Relaxed surfaces of ZnGa2Te4 (I-4)

Miller indices refer to the conventional cell with roughly a = 6.0 Å, c = 11.9 Å. A slab's termination, or an adsorbate's site, needn't be the most stable one. Unless it was free, the lattice is the bulk crystal's, which may come from another functional.

A (100) slab with O added as an adsorbate (6 Ga, 1 O, 12 Te and 3 Zn atoms), relaxed in r2SCAN+rVV10 with the first 12 atoms held:
22
Lattice="5.971 0 0 0 11.8106 0 0 0 23.4229" pbc="T T F"
Te 1.41 7.289 5.755
Te 4.545 10.397 5.853
Ga 0.027 8.774 7.273
Zn 2.625 6.377 7.749
Ga 3.344 11.35 7.829
Te 4.537 1.644 8.79
Te 1.407 4.303 8.833
Te 4.477 7.514 9.107
Te 1.468 10.226 9.092
Zn 0 0.156 10.461
Ga 2.986 2.979 10.461
Ga 0 5.829 10.461
Te 1.501 7.515 11.792
Te 4.5 10.329 11.934
Te 1.284 1.745 12.094
Te 4.537 4.321 12.084
Zn 3.315 6.373 13.183
O 4.273 11.792 13.274
Ga 2.466 11.722 13.472
Ga 5.922 8.738 13.606
Te 4.587 7.229 15.155
Te 1.343 10.279 15.155

A (100) slab with O added as an adsorbate (6 Ga, 1 O, 12 Te and 3 Zn atoms), relaxed in r2SCAN+rVV10 with the first 12 atoms held:
22
Lattice="5.971 0 0 0 11.8106 0 0 0 23.4229" pbc="T T F"
Te 1.41 7.289 5.755
Te 4.545 10.397 5.853
Ga 0.027 8.774 7.273
Zn 2.625 6.377 7.749
Ga 3.344 11.35 7.829
Te 4.537 1.644 8.79
Te 1.407 4.303 8.833
Te 4.477 7.514 9.107
Te 1.468 10.226 9.092
Zn 0 0.156 10.461
Ga 2.986 2.979 10.461
Ga 0 5.829 10.461
Te 4.521 10.22 11.834
Te 1.527 7.357 11.962
Te 1.444 1.641 12.135
Te 4.71 4.201 12.055
Ga 2.664 11.382 13.098
O 1.75 5.922 13.236
Zn 3.575 5.956 13.698
Ga 5.967 8.823 13.658
Te 1.513 10.397 15.081
Te 4.816 7.333 15.347

A (100) slab with S added as an adsorbate (6 Ga, 1 S, 12 Te and 3 Zn atoms), relaxed in r2SCAN+rVV10 with the first 12 atoms held:
22
Lattice="5.971 0 0 0 11.8106 0 0 0 23.4229" pbc="T T F"
Te 1.41 7.289 5.755
Te 4.545 10.397 5.853
Ga 0.027 8.774 7.273
Zn 2.625 6.377 7.749
Ga 3.344 11.35 7.829
Te 4.537 1.644 8.79
Te 1.407 4.303 8.833
Te 4.477 7.514 9.107
Te 1.468 10.226 9.092
Zn 0 0.156 10.461
Ga 2.986 2.979 10.461
Ga 0 5.829 10.461
Te 1.687 7.5 11.643
Te 4.542 10.201 11.824
Te 4.507 4.302 12.102
Te 1.428 1.622 12.16
Ga 2.682 11.364 13.1
Ga 0.183 8.739 13.395
Zn 2.802 5.994 13.502
S 0.948 5.294 14.739
Te 5.098 6.892 14.949
Te 1.679 10.114 15.037

A (100) slab with S added as an adsorbate (6 Ga, 1 S, 12 Te and 3 Zn atoms), relaxed in r2SCAN+rVV10 with the first 12 atoms held:
22
Lattice="5.971 0 0 0 11.8106 0 0 0 23.4229" pbc="T T F"
Te 1.41 7.289 5.755
Te 4.545 10.397 5.853
Ga 0.027 8.774 7.273
Zn 2.625 6.377 7.749
Ga 3.344 11.35 7.829
Te 4.537 1.644 8.79
Te 1.407 4.303 8.833
Te 4.477 7.514 9.107
Te 1.468 10.226 9.092
Zn 0 0.156 10.461
Ga 2.986 2.979 10.461
Ga 0 5.829 10.461
Te 4.285 10.212 11.604
Te 1.425 7.521 11.851
Te 1.531 1.638 12.148
Te 4.573 4.322 12.109
Zn 3.301 6.346 13.161
Ga 5.672 8.855 13.381
Ga 3.18 11.708 13.401
S 4.967 0.526 14.778
Te 0.897 10.749 14.869
Te 4.113 7.754 15.09

A (100) slab (6 Ga, 12 Te and 3 Zn atoms), relaxed in r2SCAN+rVV10 with the first 12 atoms held:
21
Lattice="5.971 0 0 0 11.8106 0 0 0 23.4229" pbc="T T F"
Te 1.41 7.289 5.755
Te 4.545 10.397 5.853
Ga 0.027 8.774 7.273
Zn 2.625 6.377 7.749
Ga 3.344 11.35 7.829
Te 4.537 1.644 8.79
Te 1.407 4.303 8.833
Te 4.477 7.514 9.107
Te 1.468 10.226 9.092
Zn 0 0.156 10.461
Ga 2.986 2.979 10.461
Ga 0 5.829 10.461
Te 1.496 7.511 11.821
Te 4.507 10.227 11.842
Te 1.438 1.641 12.134
Te 4.563 4.305 12.089
Ga 2.627 11.348 13.103
Zn 3.351 6.379 13.185
Ga 5.951 8.768 13.659
Te 1.425 10.398 15.08
Te 4.583 7.27 15.178
